Relaxed point defects in ReIr2O6 (P42/mnm)

Each is one defect in a periodic cell, named by the atoms that it adds and removes. Nearby atoms may have rearranged, and its site needn't be the most stable one. Unless it was free, the lattice is the bulk crystal's, which may come from another functional.

One O vacancy (Ir24O71Re12, net moment 0.2 μB), relaxed in r2SCAN:
107
Lattice="-4.5333 9.0646 0 -4.5333 0 -9.4492 -13.5999 0 0" pbc="T T T"
Re -18.131 0.009 -9.446
O -16.746 1.37 -9.429
O -12.22 1.374 -9.445
O -14.983 3.164 -9.432
Re -13.601 4.534 -9.44
O -12.226 5.906 -9.442
O -7.692 5.911 -9.44
O -19.492 7.68 -9.443
O -10.443 7.7 -9.443
Re -18.129 9.064 -9.442
O -14.454 0.864 -7.914
O -9.916 0.864 -7.93
O -5.383 0.866 -7.922
Ir -11.328 2.268 -7.867
Ir -6.798 2.265 -7.894
O -17.27 3.675 -7.91
O -12.739 3.677 -7.914
O -8.206 3.673 -7.931
O -18.995 5.379 -7.916
O -14.453 5.391 -7.912
O -9.923 5.386 -7.929
Ir -20.396 6.799 -7.86
Ir -15.863 6.799 -7.87
Ir -11.331 6.797 -7.859
O -17.276 8.204 -7.916
O -12.733 8.21 -7.929
O -8.203 8.214 -7.918
Ir -15.863 2.27 -7.84
Ir -13.594 0.007 -6.291
Ir -4.523 0.013 -6.289
O -12.172 1.391 -6.253
O -7.659 1.41 -6.261
O -5.94 3.117 -6.252
Ir -18.128 4.53 -6.294
Ir -13.617 4.51 -6.281
Ir -9.07 4.53 -6.304
O -16.739 5.95 -6.253
Ir -13.598 9.059 -6.307
O -16.7 1.428 -6.203
O -15.01 3.119 -6.238
O -10.493 3.139 -6.236
O -12.202 5.924 -6.237
O -7.662 5.94 -6.243
O -14.987 7.631 -6.239
O -19.542 7.665 -6.235
O -10.471 7.657 -6.233
O -14.447 0.936 -4.687
O -9.953 0.892 -4.725
O -5.427 0.898 -4.717
Re -11.339 2.26 -4.715
Re -6.803 2.266 -4.73
O -12.8 3.536 -4.696
O -8.177 3.637 -4.723
O -17.194 3.677 -4.691
O -14.589 5.322 -4.696
O -9.97 5.413 -4.722
O -5.433 5.427 -4.725
Re -15.865 6.783 -4.718
Re -11.362 6.767 -4.703
Re -6.801 6.802 -4.718
O -17.228 8.169 -4.724
O -12.716 8.159 -4.723
O -8.171 8.176 -4.716
Re -15.817 2.313 -4.634
O -12.166 1.381 -3.187
O -7.662 1.406 -3.204
O -3.115 1.416 -3.212
O -10.48 3.122 -3.194
O -5.941 3.128 -3.205
O -12.222 5.906 -3.218
O -7.663 5.939 -3.197
O -16.744 5.956 -3.19
O -15.001 7.644 -3.197
O -10.476 7.654 -3.201
O -5.937 7.661 -3.196
Ir -4.536 0.001 -3.139
Ir -13.868 4.255 -3.118
Ir -9.07 4.529 -3.139
Ir -4.539 4.546 -3.139
Ir -18.113 9.056 -3.134
Ir -13.601 9.06 -3.142
Ir -2.166 2.36 -1.703
Ir -11.333 2.26 -1.568
Ir -6.802 2.268 -1.581
O -3.634 3.709 -1.551
Ir -15.863 6.79 -1.572
Ir -11.345 6.786 -1.591
Ir -6.801 6.8 -1.574
O -14.417 0.893 -1.545
O -9.914 0.864 -1.514
O -5.395 0.863 -1.523
O -12.798 3.608 -1.521
O -8.21 3.673 -1.516
O -14.516 5.325 -1.523
O -9.931 5.385 -1.519
O -5.398 5.396 -1.513
O -17.26 8.203 -1.506
O -12.742 8.202 -1.521
O -8.205 8.206 -1.525
Re -4.515 0.016 -0.008
O -3.151 1.379 -0.035
O -14.963 3.161 -0.02
O -5.9 3.16 -0.005
Re -13.596 4.526 -0.001
Re -4.523 4.528 -0.007
O -12.231 5.902 -0.007
O -10.432 7.692 -0.005
